Relaxed structures: R-3m Bi3Se4(0001) on P63mc ZnS(0001)B [4H polytype]

3 cells of Bi3Se4(0001) on 4 of ZnS(0001)B, with [1-100] along [11-20]; the film is strained by +1.3% and +1.3% in the plane and −2.1% along its normal. The learned potential PET-MAD placed the film on the substrate, for up to three pairs of terminations. DFT then relaxed up to 6 Å on each side of the interface, with the rest of the substrate held and the rest of the film rigid, and the same atoms of each slab alone.

The interface (9 Bi, 32 S, 12 Se and 32 Zn atoms), relaxed in r2SCAN+rVV10:
85
Lattice="7.5918 0 0 3.7959 6.5747 0 0 0 50.4" pbc="T T F"
S 5.688 1.098 6.756
Zn 4.025 2.058 8.198
Zn 7.359 2.056 8.197
Zn 9.49 5.75 8.18
S 9.487 3.288 8.674
Zn 5.692 5.486 9.078
S 5.693 3.295 9.298
S 7.593 6.573 9.301
S 11.386 6.574 9.301
Zn 9.486 3.29 11.109
Zn 5.693 3.307 11.604
Zn 3.807 6.571 11.607
Zn 7.577 6.571 11.605
S 1.897 1.178 12.242
S 3.726 4.347 12.241
S 7.657 4.348 12.242
S 5.691 1.1 12.304
Zn 1.898 1.096 14.587
Zn 5.694 1.096 14.587
Zn 3.796 4.383 14.587
Zn 7.592 4.383 14.587
S 0 0 15.366
S 3.796 0 15.366
S 1.898 3.287 15.366
S 5.694 3.287 15.366
Zn 0 0 17.689
Zn 3.796 0 17.689
Zn 1.898 3.287 17.689
Zn 5.694 3.287 17.689
S 3.796 2.192 18.468
S 7.592 2.192 18.468
S 5.694 5.479 18.468
S 9.49 5.479 18.468
Zn 3.796 2.192 20.799
Zn 7.592 2.192 20.799
Zn 5.694 5.479 20.799
Zn 9.49 5.479 20.799
S 0 0 21.578
S 3.796 0 21.578
S 1.898 3.287 21.578
S 5.694 3.287 21.578
Zn 0 0 23.901
Zn 3.796 0 23.901
Zn 1.898 3.287 23.901
Zn 5.694 3.287 23.901
S 1.898 1.096 24.681
S 5.694 1.096 24.681
S 3.796 4.383 24.681
S 7.592 4.383 24.681
Zn 1.899 1.097 27
Zn 5.694 1.116 27.013
Zn 3.814 4.376 27.013
Zn 7.577 4.375 27.013
S 5.696 3.289 27.762
S 9.492 3.309 27.8
S 7.61 6.566 27.801
S 11.371 6.567 27.801
Zn 0.391 0.232 30.069
Zn 3.407 0.228 30.069
Zn 1.904 2.841 30.068
Zn 5.697 3.292 30.099
S 3.847 2.219 30.993
S 7.551 2.226 30.993
S 5.692 5.431 30.993
Se 9.501 5.489 33.778
Se 1.91 1.106 33.889
Se 5.705 3.296 33.904
Bi 6.97 1.097 35.194
Bi 3.167 3.301 35.193
Bi 6.978 5.496 35.194
Se 4.435 1.113 37.134
Se 8.23 3.295 37.135
Se 4.444 5.49 37.135
Bi 1.908 1.11 38.72
Bi 5.704 3.301 38.72
Bi 9.5 5.493 38.72
Se 6.966 1.108 40.316
Se 3.171 3.3 40.316
Se 6.966 5.491 40.316
Bi 4.44 1.104 42.268
Bi 8.236 3.295 42.268
Bi 4.44 5.487 42.268
Se 1.906 1.102 43.622
Se 5.702 3.294 43.622
Se 9.498 5.485 43.622

The slab of P63mc ZnS(0001)B [4H polytype] alone (32 S and 32 Zn atoms), relaxed in r2SCAN+rVV10:
64
Lattice="7.5918 0 0 3.7959 6.5747 0 0 0 38.4" pbc="T T F"
S 5.688 1.098 7.078
Zn 4.025 2.058 8.521
Zn 7.359 2.056 8.519
Zn 9.49 5.75 8.503
S 9.487 3.288 8.996
Zn 5.692 5.486 9.4
S 5.693 3.295 9.62
S 7.593 6.573 9.623
S 11.386 6.574 9.623
Zn 9.486 3.29 11.431
Zn 5.693 3.307 11.927
Zn 3.807 6.571 11.929
Zn 7.577 6.571 11.927
S 5.691 1.1 12.626
S 1.897 1.178 12.565
S 3.726 4.347 12.563
S 7.657 4.348 12.564
Zn 1.898 1.096 14.909
Zn 5.694 1.096 14.909
Zn 3.796 4.383 14.909
Zn 7.592 4.383 14.909
S 0 0 15.688
S 3.796 0 15.688
S 1.898 3.287 15.688
S 5.694 3.287 15.688
Zn 0 0 18.011
Zn 3.796 0 18.011
Zn 1.898 3.287 18.011
Zn 5.694 3.287 18.011
S 3.796 2.192 18.791
S 7.592 2.192 18.791
S 5.694 5.479 18.791
S 9.49 5.479 18.791
Zn 3.796 2.192 21.121
Zn 7.592 2.192 21.121
Zn 5.694 5.479 21.121
Zn 9.49 5.479 21.121
S 0 0 21.9
S 3.796 0 21.9
S 1.898 3.287 21.9
S 5.694 3.287 21.9
Zn 0 0 24.224
Zn 3.796 0 24.224
Zn 1.898 3.287 24.224
Zn 5.694 3.287 24.224
S 1.898 1.096 25.003
S 5.694 1.096 25.003
S 3.796 4.383 25.003
S 7.592 4.383 25.003
Zn 1.899 1.093 27.32
Zn 5.694 1.115 27.335
Zn 3.815 4.371 27.335
Zn 7.574 4.37 27.335
S 5.695 3.285 28.092
S 9.491 3.304 28.121
S 7.609 6.563 28.122
S 11.372 6.563 28.121
Zn 0.4 0.229 30.386
Zn 3.397 0.228 30.387
Zn 1.9 2.825 30.386
Zn 5.695 3.285 30.434
S 3.838 2.213 31.329
S 7.553 2.214 31.328
S 5.694 5.429 31.328

The strained slab of R-3m Bi3Se4(0001) alone (9 Bi and 12 Se atoms), relaxed in r2SCAN+rVV10:
21
Lattice="7.5918 0 0 3.7959 6.5747 0 0 0 23.04" pbc="T T F"
Se 1.91 1.109 6.619
Se 5.703 3.304 6.62
Se 9.5 5.494 6.622
Bi 6.974 1.111 7.976
Bi 3.177 3.301 7.977
Bi 6.974 5.494 7.977
Se 4.44 1.108 9.926
Se 8.236 3.295 9.925
Se 4.436 5.489 9.926
Bi 1.908 1.105 11.52
Bi 5.704 3.297 11.52
Bi 9.5 5.488 11.52
Se 6.966 1.104 13.116
Se 3.17 3.295 13.116
Se 6.966 5.487 13.116
Bi 4.44 1.099 15.067
Bi 8.236 3.291 15.067
Bi 4.44 5.482 15.067
Se 1.906 1.098 16.421
Se 5.702 3.289 16.421
Se 9.498 5.481 16.421

The interface (9 Bi, 32 S, 12 Se and 32 Zn atoms), relaxed in r2SCAN+rVV10:
85
Lattice="7.5918 0 0 3.7959 6.5747 0 0 0 50.4" pbc="T T F"
S 8.292 1.812 6.597
Zn 0.201 0.31 8.194
Zn 1.761 2.979 8.202
Zn 5.593 3.351 8.94
S 3.635 4.479 8.971
Zn 7.631 6.555 9.198
S 5.772 1.107 9.298
S 7.627 4.316 9.299
S 1.959 1.063 9.577
Zn 3.725 4.423 11.394
Zn 5.73 1.121 11.656
Zn 7.59 4.345 11.655
Zn 1.909 1.091 11.832
S 1.921 3.321 12.425
S 5.621 3.332 12.364
S 3.78 6.538 12.426
S 7.642 6.55 12.451
Zn 0 0 14.744
Zn 3.796 0 14.744
Zn 1.898 3.287 14.744
Zn 5.694 3.287 14.744
S 3.796 2.192 15.523
S 7.592 2.192 15.523
S 5.694 5.479 15.523
S 9.49 5.479 15.523
Zn 3.796 2.192 17.854
Zn 7.592 2.192 17.854
Zn 5.694 5.479 17.854
Zn 9.49 5.479 17.854
S 0 0 18.633
S 3.796 0 18.633
S 1.898 3.287 18.633
S 5.694 3.287 18.633
Zn 0 0 20.957
Zn 3.796 0 20.957
Zn 1.898 3.287 20.957
Zn 5.694 3.287 20.957
S 1.898 1.096 21.736
S 5.694 1.096 21.736
S 3.796 4.383 21.736
S 7.592 4.383 21.736
Zn 1.898 1.096 24.067
Zn 5.694 1.096 24.067
Zn 3.796 4.383 24.067
Zn 7.592 4.383 24.067
S 0 0 24.846
S 3.796 0 24.846
S 1.898 3.287 24.846
S 5.694 3.287 24.846
Zn 0 0 27.177
Zn 3.796 0.011 27.168
Zn 1.907 3.283 27.169
Zn 5.685 3.282 27.168
S 3.796 2.192 27.908
S 7.592 2.186 27.96
S 5.689 5.482 27.959
S 9.494 5.482 27.96
Zn 3.793 2.194 30.247
Zn 7.591 2.643 30.237
Zn 6.082 5.254 30.236
Zn 9.096 5.257 30.236
S 3.791 0.058 31.158
S 1.945 3.264 31.158
S 5.644 3.259 31.158
Se 7.589 0.007 33.937
Se 7.588 4.388 34.049
Se 3.793 2.198 34.065
Bi 5.065 0.003 35.354
Bi 8.844 2.195 35.354
Bi 5.059 4.398 35.353
Se 2.532 0.009 37.295
Se 6.317 2.204 37.294
Se 10.114 4.386 37.295
Bi 7.587 0.01 38.88
Bi 3.791 2.202 38.88
Bi 7.587 4.393 38.88
Se 5.054 0.009 40.476
Se 8.849 2.2 40.476
Se 5.054 4.392 40.476
Bi 2.527 0.004 42.427
Bi 6.323 2.196 42.427
Bi 10.119 4.387 42.427
Se 7.585 0.003 43.782
Se 3.789 2.194 43.782
Se 7.585 4.386 43.782

The slab of P63mc ZnS(0001)B [4H polytype] alone (32 S and 32 Zn atoms), relaxed in r2SCAN+rVV10:
64
Lattice="7.5918 0 0 3.7959 6.5747 0 0 0 38.4" pbc="T T F"
S 8.292 1.812 6.914
Zn 0.201 0.31 8.511
Zn 1.761 2.979 8.519
Zn 5.593 3.351 9.257
S 3.635 4.479 9.288
Zn 7.631 6.555 9.515
S 5.772 1.107 9.615
S 7.627 4.316 9.616
S 1.959 1.063 9.894
Zn 3.725 4.423 11.712
Zn 5.73 1.121 11.973
Zn 7.59 4.345 11.972
Zn 1.909 1.091 12.149
S 1.921 3.321 12.742
S 5.621 3.332 12.681
S 3.78 6.538 12.743
S 7.642 6.55 12.768
Zn 0 0 15.061
Zn 3.796 0 15.061
Zn 1.898 3.287 15.061
Zn 5.694 3.287 15.061
S 3.796 2.192 15.841
S 7.592 2.192 15.841
S 5.694 5.479 15.841
S 9.49 5.479 15.841
Zn 3.796 2.192 18.171
Zn 7.592 2.192 18.171
Zn 5.694 5.479 18.171
Zn 9.49 5.479 18.171
S 0 0 18.95
S 3.796 0 18.95
S 1.898 3.287 18.95
S 5.694 3.287 18.95
Zn 0 0 21.274
Zn 3.796 0 21.274
Zn 1.898 3.287 21.274
Zn 5.694 3.287 21.274
S 1.898 1.096 22.053
S 5.694 1.096 22.053
S 3.796 4.383 22.053
S 7.592 4.383 22.053
Zn 1.898 1.096 24.384
Zn 5.694 1.096 24.384
Zn 3.796 4.383 24.384
Zn 7.592 4.383 24.384
S 0 0 25.163
S 3.796 0 25.163
S 1.898 3.287 25.163
S 5.694 3.287 25.163
Zn 3.797 0.01 27.485
Zn 1.909 3.277 27.485
Zn 5.683 3.277 27.485
Zn 3.796 6.571 27.494
S 3.796 2.188 28.235
S 7.592 2.183 28.277
S 5.691 5.477 28.276
S 9.494 5.478 28.277
Zn 6.092 5.244 30.55
Zn 3.794 2.187 30.579
Zn 7.589 2.648 30.551
Zn 9.088 5.244 30.55
S 3.794 0.046 31.491
S 1.94 3.258 31.49
S 5.648 3.258 31.491
